Relaxed structures from a DFT study of interstitial H near the interface of amorphous HfO2 on amorphous InGa3Zn2O8

They can include metastable forms and reference structures, such as a clean host or a free molecule. Learned potentials proposed many of the starting structures, and made any amorphous part.

A periodic cell (Ga30Hf40In10O160Zn20), relaxed in r2SCAN:
260
Lattice="11 0 0 0 11 0 0 0 25.96" pbc="T T T"
O 6.136 8.646 0.047
Ga 0.8 4.907 0.224
O 0.56 1.339 0.38
Ga 1.781 9.473 0.528
O 4.164 0.037 0.634
O 4.395 5.862 0.742
O 0.37 8.291 0.815
O 10.216 5.939 0.91
Zn 4.721 1.909 0.959
O 3.358 8.5 0.992
In 9.651 2.44 1.098
O 8.15 9.829 1.081
O 7.252 6.247 1.643
Zn 7.374 0.564 1.72
Zn 7.112 8.273 1.745
O 1.684 5.6 1.755
Ga 4.435 9.785 2.003
In 10.005 9.839 2.003
O 1.126 10.461 2
Ga 1.357 1.38 2.14
O 3.084 2.115 2.125
O 8.482 3.797 2.288
Zn 5.587 5.604 2.307
Ga 0.218 6.932 2.313
O 0.39 3.022 2.363
O 5.933 1.71 2.546
O 9.282 0.871 2.555
Zn 2.635 3.928 2.597
Ga 8.825 5.63 2.573
O 9.355 7.799 2.558
O 6.187 10.053 2.646
In 3.145 6.855 2.674
O 5.079 7.665 2.993
O 1.471 7.999 3.215
Zn 7.102 3.009 3.315
O 4.227 4.84 3.396
O 3.462 10.304 3.485
O 10.492 5.678 3.559
Zn 4.177 1.199 3.662
Ga 1.575 9.825 3.836
Ga 0.153 4.022 3.909
O 1.158 0.821 4.112
O 10.32 9.753 4.169
O 8.041 6.12 4.274
Ga 6.697 10.471 4.35
O 1.875 4.068 4.496
In 9.996 0.856 4.633
In 9.075 7.988 4.626
Ga 5.538 7.725 4.751
O 3.094 6.614 4.92
O 7.083 8.761 4.929
O 6.637 3.529 5.039
O 10.164 2.991 5.077
O 7.976 0.552 5.157
O 3.696 2.226 5.185
Ga 3.424 4.806 5.2
O 5.499 0.21 5.538
Ga 7.233 5.139 5.568
O 1.697 9.334 5.653
O 5.777 6.252 5.777
In 1.956 1.44 5.984
Ga 2.637 7.858 6.123
Zn 5.183 2.855 6.171
O 4.476 8.507 6.254
O 10.917 0.458 6.65
O 9.772 7.963 6.551
Zn 0.038 9.439 6.69
Ga 7.129 0.558 6.849
Ga 10.509 3.493 6.823
Ga 4.584 10.264 6.821
O 4.089 4.417 6.891
O 8.026 5.121 7.244
O 10.627 5.272 7.173
O 1.211 2.893 7.266
O 3.051 0.107 7.354
Zn 5.652 7.204 7.417
O 6.399 2.138 7.504
Ga 9.193 6.575 7.626
O 9.349 2.482 7.819
O 2.015 7.404 7.773
O 8.47 10.709 7.888
O 6.023 10.352 7.992
O 7.436 7.546 8.225
Ga 9.959 0.754 8.26
Zn 0.958 5.837 8.341
In 7.726 3.52 8.645
O 0.46 9.786 8.677
Ga 4.207 4.634 8.779
Ga 7.554 9.326 8.807
Ga 2.242 10.351 8.847
O 4.56 6.63 8.9
Zn 1.759 2.65 9.018
Zn 5.426 1.578 9.108
O 3.788 2.832 9.177
O 10.237 6.846 9.254
O 6.039 4.575 9.507
Ga 2.882 7.38 9.454
O 3.543 9.179 9.474
O 2.404 5.426 9.626
O 1.95 0.77 9.944
Ga 10.78 8.661 10.011
O 9.911 0.98 10.129
O 7.137 2.021 10.091
In 6.357 6.59 10.142
O 8.993 9.245 10.151
O 6.426 8.886 10.357
O 8.855 4.139 10.483
O 4.811 0.592 10.593
O 1.415 7.841 10.618
Ga 9.554 5.849 10.717
Ga 4.83 9.797 10.733
O 1.148 3.115 10.765
Ga 8.273 0.902 11.016
Zn 0.52 0.413 11.151
In 3.35 1.952 11.178
O 8.126 6.834 11.191
Ga 1.872 4.764 11.436
Zn 7.237 3.462 11.549
O 3.579 3.985 11.692
O 10.998 5.298 11.693
Ga 7.948 8.789 11.668
O 5.12 6.67 11.831
O 0.129 9.586 11.868
In 10.273 3.1 11.995
O 7.639 10.65 12.198
O 4.521 9.309 12.427
O 8.339 2.066 12.509
Ga 4.753 5.056 12.515
Ga 1.165 8.025 12.503
O 0.02 1.281 12.832
O 2.137 6.309 12.826
O 2.875 0.923 12.911
O 6.253 4.117 12.975
Zn 5.726 7.988 13.21
O 1.335 3.716 13.325
O 10.605 7.384 13.388
O 7.615 8.232 13.367
Zn 10.399 10.393 13.464
Zn 3.47 10.196 13.664
O 9.738 4.156 13.804
Hf 0.264 5.495 13.864
Hf 7.424 0.798 14.082
Hf 1.608 1.936 14.086
O 2.121 8.61 14.066
O 4.314 5.244 14.358
Zn 8.951 7.453 14.528
O 5.743 2.017 14.706
Hf 3.185 6.913 14.713
O 8.94 10.67 14.716
Hf 5.738 4.007 15.046
O 4.931 7.928 14.967
O 0.546 10.778 15.046
O 8.481 2.126 15.332
O 6.124 10.606 15.254
O 1.671 5.656 15.365
O 3.07 2.448 15.488
O 3.298 10.582 15.537
O 7.332 5.055 15.577
O 10.076 5.943 15.595
O 0.441 2.182 15.739
Hf 9.133 4.082 15.798
Hf 9.965 0.849 16.087
Hf 4.615 0.979 16.118
O 7.965 7.884 16.137
Hf 1.567 9.454 16.164
Hf 6.178 8.863 16.412
O 2.714 7.676 16.596
O 10.995 8.103 16.686
O 5.411 3.961 17.034
O 10.962 4.112 17.04
Hf 1.842 2.989 17.138
Hf 0.684 6.201 17.069
O 10.135 10.387 17.485
O 5.971 1.234 17.6
O 5.489 7.198 17.553
O 8.441 4.276 17.712
Hf 9.139 8.5 17.727
Hf 6.852 5.628 17.801
O 9.539 1.844 17.861
O 3.505 1.88 17.885
O 4.944 9.742 17.883
O 7.495 9.702 17.876
O 2.148 10.099 17.899
O 2.192 4.825 18.001
Hf 3.702 8.095 18.424
O 1.052 1.781 18.548
O 8.24 6.854 18.669
Hf 5.282 2.85 18.809
Hf 10.058 3.657 18.892
O 10.752 5.768 18.886
O 1.67 7.512 18.957
Hf 10.104 0.439 19.234
Hf 6.416 10.956 19.19
Hf 2.687 0.511 19.323
O 6.09 4.775 19.429
O 10.15 8.428 19.513
O 3.851 6.471 19.667
O 6.926 2.11 19.799
Hf 1.795 5.626 19.902
O 4.638 0.957 19.974
O 3.287 9.443 20.066
O 8.377 10.816 20.064
O 0.794 10.788 20.178
O 0.732 3.919 20.306
O 8.86 4.538 20.264
Hf 9.468 6.515 20.437
O 9.873 2.093 20.453
O 4.199 3.463 20.452
Hf 0.982 8.765 20.471
O 6.138 9.767 20.894
O 2.36 1.637 21.125
Hf 4.746 5.349 21.184
O 0.425 6.788 21.242
Hf 7.607 3.283 21.284
O 8.05 7.695 21.302
Hf 0.557 2.329 21.539
O 2.674 5.564 21.723
Hf 8.092 9.663 21.752
Hf 4.369 9.069 21.86
O 10.266 9.445 21.87
Hf 4.194 2.058 22.019
O 6.641 4.933 21.997
O 5.285 7.202 22.02
O 2.318 8.413 22.077
O 4.221 0.002 22.497
O 6.208 2.189 22.513
O 9.152 5.749 22.467
O 8.693 2.847 22.938
Hf 7.232 6.71 22.936
O 4.258 4.017 22.96
Hf 1.66 6.751 23.049
O 0.475 3.523 23.135
O 0.413 1.003 23.226
O 8.618 10.868 23.343
O 7.136 8.756 23.438
Hf 10.719 10.152 23.634
Hf 9.655 4.405 23.86
O 0.471 8.229 23.918
O 3.152 1.771 24.022
O 4.202 8.955 24.005
Hf 7.074 2.245 24.409
O 3.112 6.385 24.397
O 0.319 5.813 24.493
O 5.799 6.053 24.533
Hf 3.921 10.905 24.531
O 6.043 0.371 24.68
Hf 1.24 2.213 24.691
O 8.466 6.663 24.702
Hf 4.122 4.535 24.847
O 1.882 10.372 24.911
O 7.997 3.99 25.035
Hf 7.545 10.002 25.013
O 9.575 9.365 25.105
Hf 10.218 7.422 25.287
Hf 4.601 7.519 25.391
O 5.435 3.064 25.511
O 10.634 3.536 25.548
O 2.296 3.876 25.533
Zn 7.252 5.545 25.821
O 8.144 1.309 25.912

A periodic cell (Ga60HHf80In20O320Zn40, charge +1), relaxed in HSE06:
521
Lattice="11 11 0 -11 11 0 0 0 25.96" pbc="T T T"
O -4.785 8.424 0.033
O 6.281 8.382 0.024
O -2.808 12.332 0.01
Ga 0.86 4.836 0.144
Ga 0.864 15.849 0.181
O 0.647 1.337 0.389
O 0.627 12.342 0.431
O 4.434 5.842 0.624
Ga -9.206 9.358 0.56
Ga 1.795 9.381 0.552
O -6.732 10.976 0.66
O 4.293 11.011 0.658
O 4.494 16.749 0.744
O -0.697 5.85 0.92
O 0.416 8.161 0.89
O -7.576 8.45 0.915
O 3.437 8.502 0.868
Zn -6.325 12.892 0.893
O 0.475 19.091 0.852
Zn 4.77 12.902 0.987
O -0.738 16.849 0.968
In -1.242 2.433 1.093
In -1.229 13.399 1.133
H -4.226 14.01 1.214
O -3.234 9.884 1.31
O 7.705 9.978 1.303
O 1.828 5.484 1.638
O -3.822 5.832 1.695
Zn 7.293 11.863 1.695
O 1.821 16.499 1.675
Zn -3.931 7.934 1.768
Zn 7.047 7.952 1.799
In -1.171 9.72 1.814
In 9.77 9.803 1.828
Zn -3.63 11.74 1.762
O -3.871 16.774 1.811
O -9.944 10.371 1.959
O 1.094 10.376 1.988
O -4.712 13.628 1.957
Ga -6.498 9.756 2.066
Ga 4.497 9.779 2.07
Ga -9.593 12.286 2.134
O 6.224 13.629 2.142
Zn 5.691 15.578 2.062
Ga 0.538 6.754 2.249
Ga 1.421 12.288 2.173
O -7.83 13.028 2.182
O 3.163 13.029 2.204
In 3.524 6.721 2.343
Ga 0.521 17.774 2.264
O -2.022 18.773 2.342
O 0.602 3.013 2.398
O -2.008 7.715 2.37
O 0.586 14.012 2.447
O -2.063 3.738 2.548
Ga -2.101 5.63 2.525
O -1.638 11.808 2.537
O 9.366 11.858 2.47
O -2.14 14.717 2.519
Ga -2.082 16.625 2.514
In 3.471 17.761 2.455
Zn 2.612 3.844 2.69
Zn 2.626 14.842 2.706
O 5.206 8.072 2.849
O -5.774 8.082 2.863
Zn -4.968 15.469 2.858
O -5.194 11.097 2.965
O 5.783 11.057 2.974
O 1.8 7.807 3.088
O 1.733 18.846 3.143
O 4.223 4.903 3.401
O 4.221 15.904 3.378
O -0.389 5.8 3.539
O -7.626 10.145 3.475
O 3.388 10.158 3.5
Zn 7.562 13.907 3.602
O -0.389 16.793 3.551
Ga 1.593 9.586 3.714
Ga -9.474 9.65 3.728
Zn -6.982 11.978 3.7
Zn 4.088 12.016 3.708
Ga 0.139 4.063 3.875
Ga 0.198 15.09 3.916
O -0.673 9.54 3.953
O -0.712 20.634 3.965
O -9.804 11.746 4.088
O 1.188 11.761 4.114
Zn -2.758 13.848 4.108
O -2.796 6.004 4.312
O -2.763 17.048 4.311
In -1.958 7.907 4.508
Ga 6.749 10.648 4.46
Ga -4.243 10.665 4.454
In -0.854 11.592 4.538
In 10.099 11.786 4.503
In -1.97 18.978 4.495
O 1.879 4.265 4.559
O 1.904 15.247 4.607
Ga -5.549 7.89 4.712
Ga 5.391 7.891 4.708
O -3.892 8.903 4.678
O 7.067 8.877 4.67
O -4.395 14.699 4.783
O 3.475 6.905 4.918
O 8.04 11.938 4.947
O 3.476 17.891 4.886
O -0.749 2.954 5.039
O -2.919 11.958 5
O -0.886 14.031 5.022
O 6.616 14.553 5.097
Ga 3.414 5.07 5.168
Ga 3.474 16.051 5.17
O -7.285 12.97 5.257
O 3.713 12.952 5.288
Ga -3.782 5.177 5.57
O 1.61 9.265 5.57
Ga -3.77 16.25 5.564
O 1.614 20.29 5.578
O -5.081 6.45 5.708
O 5.907 6.464 5.714
O -5.121 11.235 5.956
O 5.876 11.23 5.972
In 1.945 12.236 6.03
In -9.079 12.275 6.017
Zn -5.888 13.928 6.1
Ga 2.761 19.017 6.124
Ga 2.766 8.019 6.164
Zn 5.086 13.9 6.183
O -6.423 8.691 6.33
O 4.572 8.697 6.353
O -1.268 18.902 6.447
O -1.275 7.884 6.463
O -0.18 0.329 6.561
O -0.171 11.285 6.571
Zn 0.047 9.259 6.727
Zn 0.021 20.321 6.687
Ga -0.548 3.397 6.806
O 4.117 4.524 6.803
Ga -3.567 12.016 6.828
Ga 7.456 12.087 6.761
Ga -0.561 14.397 6.822
O 4.099 15.533 6.837
Ga -6.259 10.372 7.099
Ga 4.752 10.381 7.116
O -3.029 16.154 7.246
O 1.073 2.661 7.31
O -0.464 5.14 7.304
O -3.063 5.179 7.289
O 1.047 13.631 7.288
O -0.449 16.142 7.295
Zn -5.339 7.215 7.415
Zn 5.661 7.254 7.42
O -7.964 11.014 7.372
O 3.028 10.98 7.392
O -4.636 13.363 7.487
O -1.9 2.323 7.58
Ga -1.883 6.601 7.635
O -1.881 13.304 7.598
O 6.335 13.306 7.579
Ga -1.865 17.614 7.616
O 2.025 7.439 7.733
O 2.056 18.428 7.709
O -2.653 10.716 7.791
O 8.316 10.749 7.782
O -3.598 7.639 8.232
O 7.421 7.63 8.218
Ga -1.057 11.617 8.215
Ga 9.916 11.641 8.197
Zn 0.909 5.891 8.311
Zn 0.932 16.902 8.289
O 5.792 10.381 8.608
O -5.175 10.454 8.557
In -3.306 3.597 8.691
Ga 4.23 4.666 8.748
O 0.406 9.804 8.678
In -3.285 14.598 8.682
O 0.423 20.804 8.659
Ga 7.463 9.401 8.85
Ga 4.211 15.665 8.777
O 4.545 6.648 8.879
O -6.449 6.658 8.89
Ga -3.553 9.4 8.862
Ga -8.788 10.345 8.89
Ga 2.208 10.327 8.917
Zn 1.788 2.661 9.024
Zn 1.774 13.658 9.008
O -7.206 13.876 9.132
O 3.765 13.871 9.141
O -0.806 6.892 9.225
Zn 5.48 12.538 9.188
Zn -5.54 12.566 9.154
O -0.79 17.892 9.209
Ga 2.864 18.397 9.445
Ga 2.852 7.379 9.462
O -4.968 15.636 9.532
O 2.373 5.458 9.598
O -7.517 9.189 9.558
O 3.463 9.165 9.591
O 6.009 15.63 9.562
O 2.382 16.463 9.594
Ga -0.28 8.687 10.035
O -9.038 11.782 9.962
O 1.942 11.779 9.961
O -1.095 11.98 10.039
O 9.908 11.983 10.028
Ga -0.261 19.694 10.015
O -2.058 9.315 10.134
O 8.958 9.308 10.12
O -3.827 13.046 10.06
O 7.18 13.053 10.104
In -4.683 6.633 10.197
In 6.323 6.631 10.195
O -2.13 15.157 10.438
O -2.138 4.159 10.454
O -4.589 8.843 10.464
O 6.435 8.818 10.47
O 1.34 7.825 10.608
O 1.361 18.836 10.596
Ga -1.452 5.865 10.695
Ga -6.143 9.892 10.699
Ga 4.88 9.879 10.672
O -6.172 11.708 10.75
O 1.124 14.149 10.747
Ga -1.438 16.866 10.678
O 1.131 3.145 10.759
O 4.814 11.698 10.757
Ga -2.699 11.935 11.006
Ga 8.318 11.936 11.017
Zn 0.488 11.445 11.143
Zn -10.507 11.45 11.129
O -2.864 6.86 11.169
In -7.681 12.993 11.211
In 3.308 12.995 11.199
O -2.852 17.848 11.161
Ga 1.845 4.801 11.411
Ga 1.848 15.804 11.4
Zn -3.747 14.478 11.562
Zn 7.252 14.473 11.581
O 3.538 4.013 11.686
O -0.026 5.318 11.695
Ga -3.061 8.812 11.678
Ga 7.959 8.803 11.672
O 3.538 15.015 11.688
O -0.018 16.322 11.683
O 0.103 20.6 11.842
O -5.911 6.669 11.874
O 5.088 6.665 11.865
O 0.092 9.597 11.852
In -0.707 3.145 12.048
In -0.707 14.141 12.037
O -3.325 10.691 12.199
O 7.7 10.681 12.2
O -6.475 9.371 12.4
O 4.548 9.378 12.387
Ga 4.724 5.052 12.532
Ga 1.14 8.028 12.498
O -2.629 13.102 12.482
O 8.378 13.096 12.505
Ga 4.726 16.052 12.534
Ga 1.146 19.033 12.491
O 0.003 1.289 12.813
O 2.111 6.312 12.821
O -0.004 12.289 12.823
O 2.113 17.318 12.817
O -8.174 11.945 12.924
O 2.815 11.947 12.916
O -4.781 15.101 12.97
O 6.224 15.113 12.986
Zn -5.303 8.048 13.199
Zn 5.705 8.052 13.19
O 1.279 3.713 13.341
O 1.28 14.715 13.331
O -0.404 7.402 13.407
O -3.399 8.247 13.364
O 7.61 8.235 13.356
O -0.4 18.405 13.394
Zn -0.606 10.413 13.471
Zn 10.398 10.415 13.462
Zn -7.547 10.218 13.642
Zn 3.463 10.22 13.619
O -1.29 4.199 13.819
O -1.289 15.2 13.802
Hf 0.256 5.518 13.877
Hf 0.256 16.521 13.864
O 2.118 8.614 14.047
Hf 1.576 1.932 14.109
Hf -3.584 11.794 14.09
Hf 7.424 11.796 14.093
Hf 1.573 12.939 14.106
O 2.112 19.614 14.055
O 4.301 5.24 14.373
O 4.298 16.24 14.376
Zn -2.074 7.47 14.532
Zn -2.074 18.459 14.528
Hf 3.186 6.926 14.712
O -2.069 10.68 14.725
O 8.939 10.681 14.723
O -5.262 13.016 14.715
O 5.738 13.022 14.719
Hf 3.18 17.924 14.712
O -6.078 7.934 14.973
O 4.928 7.936 14.965
Hf -5.265 15.007 15.047
O -10.454 10.793 15.053
O 0.531 10.786 15.065
Hf 5.733 15.012 15.054
O -4.867 10.61 15.274
O 6.132 10.614 15.274
O -2.52 13.129 15.328
O 8.481 13.128 15.339
O 1.662 5.686 15.37
O 1.66 16.677 15.361
O -7.699 10.579 15.537
O 3.305 10.579 15.517
O -7.957 13.438 15.498
O 3.037 13.443 15.498
O -3.677 5.048 15.609
O -0.923 5.944 15.619
O -3.675 16.048 15.583
O -0.924 16.947 15.602
O 0.418 2.186 15.763
Hf -1.866 4.085 15.816
O 0.412 13.183 15.762
Hf -1.869 15.087 15.799
Hf -1.056 11.845 16.109
Hf 9.953 11.845 16.105
Hf -6.389 11.978 16.12
Hf 4.601 11.982 16.112
O -3.038 7.897 16.155
Hf -9.429 9.454 16.16
Hf 1.581 9.456 16.155
O -3.043 18.896 16.151
Hf -4.833 8.849 16.435
Hf 6.167 8.854 16.431
O 2.717 7.685 16.597
O 2.705 18.675 16.599
O -0.002 8.111 16.715
O -0.004 19.102 16.705
O -5.584 14.938 17.031
O 5.404 14.941 17.042
O -0.048 15.117 17.049
O -0.045 4.107 17.059
Hf 0.672 6.197 17.082
Hf 0.674 17.196 17.072
Hf 1.835 2.983 17.152
Hf 1.823 13.987 17.152
O 5.483 7.173 17.545
O -0.915 10.387 17.514
O 10.117 10.374 17.491
O -5.514 7.173 17.557
O -5.044 12.199 17.617
O 5.928 12.19 17.621
O -2.558 4.261 17.729
Hf -1.869 8.49 17.749
O -2.556 15.277 17.71
Hf -1.868 19.489 17.739
Hf -4.155 5.601 17.818
Hf -4.155 16.612 17.807
O -1.469 1.818 17.884
O -6.065 9.701 17.919
O -3.523 9.675 17.913
O 4.946 9.688 17.933
O 7.488 9.691 17.904
O -8.848 10.079 17.902
O 2.145 10.115 17.884
O -1.478 12.842 17.883
O -7.494 12.868 17.885
O 3.481 12.872 17.887
O 2.174 4.824 18.005
O 2.166 15.826 18.009
Hf -7.317 8.072 18.434
Hf 3.688 8.062 18.436
O 1.067 1.771 18.558
O 1.032 12.789 18.566
O -2.765 6.832 18.685
O -2.762 17.844 18.678
Hf -5.717 13.832 18.807
Hf 5.259 13.822 18.805
Hf -0.941 3.632 18.907
O -0.25 5.748 18.914
Hf -0.947 14.654 18.897
O -0.25 16.766 18.904
O 1.655 7.501 18.977
O 1.659 18.512 18.992
Hf -4.597 10.928 19.215
Hf 6.39 10.92 19.219
Hf -0.934 11.437 19.257
Hf 10.057 11.395 19.252
Hf -8.322 11.493 19.311
Hf 2.645 11.505 19.321
O 6.095 15.727 19.443
O -4.927 15.758 19.42
O -0.868 19.442 19.544
O -0.874 8.411 19.55
O 3.832 6.441 19.67
O 3.833 17.437 19.665
O -4.083 13.096 19.809
O 6.894 13.073 19.801
Hf 1.772 5.608 19.913
Hf 1.773 16.625 19.916
O -6.368 11.925 19.983
O 4.599 11.932 19.991
O -7.742 9.406 20.095
O 3.248 9.411 20.079
O -2.642 10.803 20.117
O 8.347 10.789 20.12
O -10.228 10.789 20.181
O 0.762 10.766 20.161
O 0.735 3.877 20.318
O -2.13 4.509 20.294
O 0.711 14.914 20.332
O -2.15 15.529 20.263
O -1.118 2.056 20.44
Hf -1.55 6.497 20.445
O -6.803 14.432 20.439
O 4.171 14.443 20.429
Hf -1.547 17.503 20.441
Hf 0.959 8.758 20.494
O -1.149 13.093 20.476
Hf 0.963 19.77 20.509
O -4.866 9.738 20.921
O 6.129 9.75 20.949
O -8.617 12.58 21.132
O 2.322 12.618 21.141
Hf 4.729 5.321 21.183
Hf 4.721 16.323 21.183
O 0.398 6.78 21.26
O -2.948 7.684 21.333
Hf -3.388 14.263 21.288
Hf 7.555 14.275 21.265
O 0.399 17.796 21.266
O -2.953 18.68 21.322
Hf 0.574 2.249 21.503
Hf 0.532 13.333 21.562
O 2.648 5.579 21.731
O 2.644 16.601 21.744
Hf -2.913 9.632 21.802
Hf 8.091 9.618 21.809
Hf -6.632 9.043 21.859
Hf 4.351 9.053 21.857
O -0.751 9.464 21.939
O -0.747 20.471 21.929
O -4.386 4.919 21.991
O -5.723 7.179 22.01
O 5.281 7.184 22.02
Hf -6.781 13.009 22.001
Hf 4.179 13.01 21.987
O -4.371 15.901 21.977
O 2.267 8.436 22.125
O 2.265 19.437 22.151
O -1.886 5.73 22.52
O -6.753 10.956 22.528
O 4.201 10.979 22.515
O -4.769 13.135 22.507
O 6.193 13.164 22.508
O -1.873 16.711 22.483
O -2.326 2.788 22.891
O -6.765 14.966 22.903
O 4.212 14.974 22.895
Hf -3.784 6.687 22.953
O -2.321 13.836 22.971
Hf -3.765 17.658 22.951
O 0.482 3.43 23.107
Hf 1.62 6.764 23.05
Hf 1.609 17.766 23.069
O 0.427 0.912 23.229
O 0.445 14.488 23.172
O 0.397 11.949 23.252
O -3.87 8.731 23.462
O 7.213 8.679 23.509
O 8.655 10.745 23.496
O -2.358 10.766 23.491
Hf -0.348 10.15 23.732
Hf -0.358 21.139 23.734
Hf -1.32 4.313 23.803
Hf -1.395 15.405 23.933
O 0.362 8.214 23.989
O -6.756 8.904 24.007
O 4.251 8.962 23.989
O -7.834 12.686 24.025
O 3.143 12.729 24.022
O 0.299 19.194 23.973
O 3.104 6.372 24.34
Hf -3.888 13.174 24.394
Hf 7.091 13.22 24.391
O 3.075 17.345 24.411
O 0.292 5.779 24.478
O -5.23 5.968 24.475
O 5.799 5.966 24.453
Hf -7.077 10.836 24.548
O 0.297 16.796 24.539
Hf 3.915 10.884 24.551
Hf 1.275 2.154 24.655
O -4.915 11.298 24.719
O 6.076 11.322 24.686
Hf 1.247 13.175 24.688
Hf 4.136 4.512 24.785
O -2.592 6.747 24.773
Hf 4.12 15.477 24.771
O -2.529 17.496 24.77
O -2.973 3.979 24.973
O -9.081 10.287 24.964
O 1.907 10.338 24.97
Hf -3.511 9.905 25.131
Hf 7.483 9.946 25.145
O -3.029 14.915 25.104
Hf 4.627 7.474 25.309
O 2.325 3.815 25.444
Hf -0.812 7.349 25.373
Hf -6.4 7.445 25.354
O -5.592 13.995 25.376
O 5.418 14.022 25.403
Hf -0.837 18.354 25.405
O -0.335 3.482 25.508
O -1.403 9.421 25.465
O 2.319 14.813 25.486
O -1.419 20.404 25.505
O -0.345 14.498 25.565
Zn -3.774 5.506 25.784
O 8.209 12.351 25.893
Zn -3.892 16.465 25.883
